Relaxed structures from a DFT study of the aqueous cleavage of the Si-N bond of Si(NHSiH3)3-NH2 (a cluster model of silicon nitride) by water (helped by NH4⁺); 3 further explicit waters

They can include metastable forms and fragments. Learned potentials proposed many of the starting structures.

The reactants' complex (26 H, 5 N, 4 O and 4 Si atoms, charge +1, singlet), relaxed in B3LYP-D4 in a continuum of water:
39
pbc="F F F"
Si -2.191 2.153 0.579
N -0.977 1.076 -0.014
Si 0.698 1.136 0.345
N 1.539 1.858 -0.971
Si 0.823 2.466 -2.422
N 0.933 2.16 1.709
Si 1.586 3.762 1.686
N 1.266 -0.493 0.548
O 1.317 -4.34 -0.582
N -2.09 -2.083 1.081
O 0.244 -3.453 1.779
O -1.857 -1.419 -1.65
O 0.812 -1.923 -1.757
H -3.443 1.874 -0.17
H -1.82 3.576 0.383
H -2.469 1.969 2.029
H -1.307 0.349 -0.653
H 2.559 1.864 -0.944
H 0.129 1.412 -3.209
H -0.175 3.531 -2.145
H 1.911 3.034 -3.257
H 0.692 1.79 2.629
H 1.445 4.324 3.053
H 3.026 3.795 1.316
H 0.868 4.64 0.729
H 1.019 -1.364 -0.944
H 2.273 -0.591 0.695
H 1.158 -3.526 -1.121
H 0.79 -5.033 -1.008
H -1.231 -2.624 1.353
H -2.928 -2.628 1.31
H 0.794 -1.06 1.255
H -2.113 -1.202 1.606
H 0.092 -4.208 2.369
H 0.635 -3.841 0.955
H -2.07 -1.874 0.055
H -2.384 -1.896 -2.308
H -0.912 -1.647 -1.838
H 1.36 -1.566 -2.473

The products' complex (26 H, 5 N, 4 O and 4 Si atoms, charge +1, singlet), relaxed in B3LYP-D4 in a continuum of water:
39
pbc="F F F"
Si -1.177 -1.246 3.661
N -0.946 -0.137 2.361
Si 0.34 -0.149 1.208
N 1.701 0.815 1.686
Si 2.533 1.96 0.704
N 0.92 -1.781 1.207
Si 2.575 -2.264 1.258
N -1.116 2.805 -0.785
O -2.293 -0.611 -1.345
N 1.197 -0.406 -2.391
O -3.553 1.768 -1.881
O -0.137 0.401 -0.229
O -1.081 -1.679 -3.566
H 0.046 -1.41 4.493
H -2.268 -0.726 4.525
H -1.564 -2.607 3.199
H -1.581 0.661 2.336
H -1.605 -1.395 -2.776
H 1.718 3.164 0.376
H 3.741 2.416 1.437
H 2.957 1.37 -0.593
H 0.247 -2.524 1.018
H 3.391 -1.666 0.166
H 2.622 -3.742 1.11
H 3.237 -1.903 2.539
H -2.036 2.611 -1.233
H -0.67 1.861 -0.52
H -1.48 -0.262 -0.857
H -3.189 0.859 -1.74
H 0.497 -0.942 -2.945
H 1.554 0.377 -2.947
H 0.71 -0.044 -1.502
H 2.012 0.748 2.655
H 1.981 -1.015 -2.137
H -3.68 1.846 -2.839
H -0.513 3.314 -1.438
H -2.743 -1.202 -0.722
H -1.253 3.38 0.052
H -1.097 -2.648 -3.547

An intermediate (26 H, 5 N, 4 O and 4 Si atoms, charge +1, singlet), relaxed in B3LYP-D4 in a continuum of water:
39
pbc="F F F"
Si 0.338 -0.192 2.709
N -0.823 -0.612 1.51
Si -0.556 -1.069 -0.153
N -0.623 0.154 -1.43
Si 0.647 0.451 -2.581
N -0.457 -2.757 -0.6
Si 0.909 -3.718 -1.024
N -2.594 -1.212 -0.313
O -3.572 1.473 0.647
N 2.964 1.258 0.391
O -1.078 2.589 -0.06
O 1.388 3.557 0.712
O 1.198 -0.846 -0.049
H 1.407 -1.213 2.876
H -0.387 -0.071 4.002
H 1.023 1.105 2.464
H -1.779 -0.598 1.859
H -1.535 0.267 -1.872
H 1.692 1.357 -2.051
H 1.313 -0.777 -3.082
H 0.015 1.134 -3.741
H -1.336 -3.265 -0.683
H 1.992 -3.614 -0.006
H 0.467 -5.134 -1.099
H 1.526 -3.362 -2.331
H -2.982 -1.924 0.312
H -2.907 -1.457 -1.257
H -3.048 -0.319 -0.058
H -3.642 1.385 1.61
H 3.616 1.366 -0.393
H -0.848 1.744 -0.535
H 2.42 2.146 0.526
H 3.498 1.051 1.241
H 0.481 3.234 0.486
H -1.345 3.201 -0.764
H 1.336 3.82 1.644
H -2.708 1.921 0.5
H 2.296 0.472 0.194
H 1.696 -1.545 0.399
